Relaxed point defects in Zr8GeSi7 (Pm)

Each is one defect in a periodic cell, named by the atoms that it adds and removes. Nearby atoms may have rearranged, and its site needn't be the most stable one. Unless it was free, the lattice is the bulk crystal's, which may come from another functional.

One Zr vacancy (Ge4Si28Zr31), relaxed in r2SCAN:
63
Lattice="7.0197 7.6122 -5.3258 -14.0395 0 10.6516 14.0423 0 0.0038" pbc="T T T"
Si 6.789 5.738 -3.449
Si 13.762 5.679 -3.408
Si 7.325 3.823 -1.953
Zr 9.336 5.694 -2.003
Zr 16.362 5.688 -1.992
Si 14.363 3.795 -1.924
Zr 5.809 1.917 -0.662
Zr 12.792 1.91 -0.665
Si 3.83 3.79 -0.696
Si 10.844 3.812 -0.723
Zr 5.791 5.71 -0.673
Zr 12.813 5.694 -0.663
Zr 8.287 0 0.698
Si 3.166 1.849 0.699
Si 10.251 1.911 0.728
Zr 1.265 3.808 0.666
Zr 8.275 3.817 0.657
Si 3.248 5.707 0.725
Si 10.258 5.715 0.727
Si -0.231 1.874 1.876
Si 6.742 1.933 1.918
Si -0.282 5.686 1.917
Si 6.741 5.714 1.918
Zr -2.292 0 2.003
Zr 4.79 0 2
Zr -2.265 3.81 2.013
Zr 4.771 3.809 2.001
Zr 2.316 1.918 3.323
Zr 9.343 1.925 3.333
Zr 2.317 5.684 3.323
Zr 9.349 5.695 3.314
Ge 0.352 0 3.378
Ge 7.364 0 3.439
Si 0.305 3.79 3.372
Si 7.344 3.817 3.402
Si -3.193 0 4.605
Si 3.831 0 4.589
Si -3.19 3.823 4.63
Si 3.824 3.8 4.602
Zr -1.229 1.902 4.653
Zr 5.793 1.918 4.663
Zr -1.21 5.695 4.664
Zr 5.772 5.702 4.661
Zr -5.736 0 6.022
Zr 1.258 0 6.008
Zr -5.755 3.804 5.992
Zr 1.255 3.795 5.983
Si -3.854 5.763 6.025
Si -3.771 1.905 6.051
Si 3.238 1.898 6.053
Si 3.232 5.701 6.054
Si -7.302 1.926 7.243
Si -0.279 1.898 7.244
Zr -9.272 0 7.322
Zr -2.264 0 7.319
Zr -9.285 3.802 7.339
Zr -2.249 3.803 7.326
Zr -4.703 1.928 8.649
Zr 2.329 1.917 8.639
Ge -6.674 0 8.757
Ge 0.366 0 8.845
Si -10.224 0 9.921
Si -3.198 0 9.934

One Ge vacancy (Ge3Si28Zr32, net moment 0.9 μB), relaxed in r2SCAN:
63
Lattice="7.0197 7.6122 -5.3258 -14.0395 0 10.6516 14.0423 0 0.0038" pbc="T T T"
Si 13.752 5.691 -3.418
Si 6.77 5.755 -3.324
Si 7.333 3.819 -1.953
Zr 9.33 5.695 -1.998
Zr 16.354 5.699 -2.002
Si 14.356 3.81 -1.934
Zr 5.79 1.918 -0.672
Si 3.843 3.821 -0.727
Si 10.843 3.814 -0.736
Zr 5.815 5.703 -0.673
Zr 12.802 5.703 -0.664
Zr 12.814 1.93 -0.646
Zr 1.28 0 0.727
Zr 8.294 0 0.683
Si 3.235 1.913 0.724
Si 10.255 1.906 0.721
Zr 1.257 3.804 0.663
Zr 8.275 3.811 0.658
Si 3.248 5.717 0.71
Si 10.254 5.706 0.729
Si 6.732 1.921 1.908
Si -0.281 5.693 1.908
Si 6.741 5.692 1.925
Zr -2.275 0 1.985
Zr 4.747 0 1.999
Si -0.25 1.857 2.002
Zr -2.252 3.8 1.989
Zr 4.76 3.81 1.994
Zr 2.31 1.917 3.328
Zr 9.334 1.913 3.324
Zr 2.318 5.69 3.314
Zr 9.338 5.692 3.331
Ge 7.349 0 3.43
Si 0.313 3.794 3.373
Si 7.336 3.802 3.392
Si -3.141 0 4.567
Si 3.781 0 4.597
Si -3.177 3.791 4.598
Si 3.824 3.798 4.59
Zr -1.204 1.909 4.653
Zr 5.783 1.909 4.662
Zr -1.229 5.694 4.654
Zr 5.795 5.682 4.68
Zr -5.744 0 6.008
Zr 1.265 0 6.023
Si -3.772 1.895 6.036
Zr -5.763 3.808 5.989
Zr 1.256 3.801 5.984
Si -3.785 5.7 6.049
Si 3.236 5.706 6.046
Si 3.234 1.906 6.055
Si -7.301 1.919 7.234
Zr -9.283 0 7.318
Zr -2.253 0 7.315
Si -0.279 1.92 7.25
Zr -9.271 3.812 7.314
Zr -2.259 3.802 7.32
Zr -4.702 1.922 8.64
Ge -6.683 0 8.748
Zr 2.319 1.92 8.657
Ge 0.337 0 8.784
Si -10.217 0 9.932
Si -3.182 0 9.926

One Si vacancy (Ge4Si27Zr32, net moment 0.8 μB), relaxed in r2SCAN:
63
Lattice="7.0197 7.6122 -5.3258 -14.0395 0 10.6516 14.0423 0 0.0038" pbc="T T T"
Zr 15.31 7.598 -4.64
Si 6.742 5.693 -3.416
Si 13.763 5.706 -3.396
Zr 11.763 7.593 -3.336
Zr 9.34 5.69 -1.995
Zr 16.344 5.706 -1.99
Si 7.337 3.804 -1.948
Si 14.357 3.804 -1.934
Zr 5.783 1.919 -0.702
Zr 12.812 1.919 -0.654
Si 3.824 3.813 -0.727
Si 10.841 3.8 -0.708
Zr 5.796 5.687 -0.657
Zr 12.82 5.702 -0.667
Si 3.833 7.61 -0.722
Si 10.851 7.606 -0.724
Zr 1.284 0.01 0.691
Si 3.285 1.904 0.726
Zr 1.268 3.797 0.663
Zr 8.273 3.812 0.665
Si 3.236 5.705 0.736
Si 10.247 5.698 0.729
Zr 1.268 7.602 0.661
Si 10.208 1.903 0.758
Si -0.275 1.922 1.915
Si -0.279 5.687 1.907
Si 6.743 5.672 1.929
Zr -2.253 0.005 1.994
Zr -2.253 3.801 2
Zr 4.751 3.818 1.997
Zr 4.762 7.61 2.003
Ge 7.316 0.079 3.329
Zr 2.333 1.918 3.319
Zr 9.362 1.918 3.339
Si 7.313 3.756 3.317
Zr 2.322 5.697 3.328
Zr 9.331 5.688 3.333
Ge 0.34 0.001 3.436
Si 0.323 3.805 3.392
Si -3.187 3.808 4.608
Si 3.831 3.812 4.605
Si -3.192 7.607 4.596
Zr -1.224 1.918 4.672
Zr 5.787 1.918 4.65
Zr -1.223 5.7 4.668
Zr 5.796 5.693 4.662
Zr 1.277 0.001 6.026
Si 3.243 1.903 6.046
Zr -5.761 3.814 5.974
Zr 1.262 3.804 5.997
Si -3.79 1.902 6.051
Si -3.785 5.71 6.059
Si 3.228 5.717 6.055
Si -7.301 1.922 7.217
Si -0.283 1.922 7.249
Zr -9.279 0 7.314
Zr -9.278 3.807 7.32
Zr -2.258 3.807 7.335
Ge -6.686 0 8.742
Zr -4.706 1.918 8.656
Zr 2.319 1.92 8.653
Ge 0.334 0.004 8.761
Si -3.197 0.007 9.939
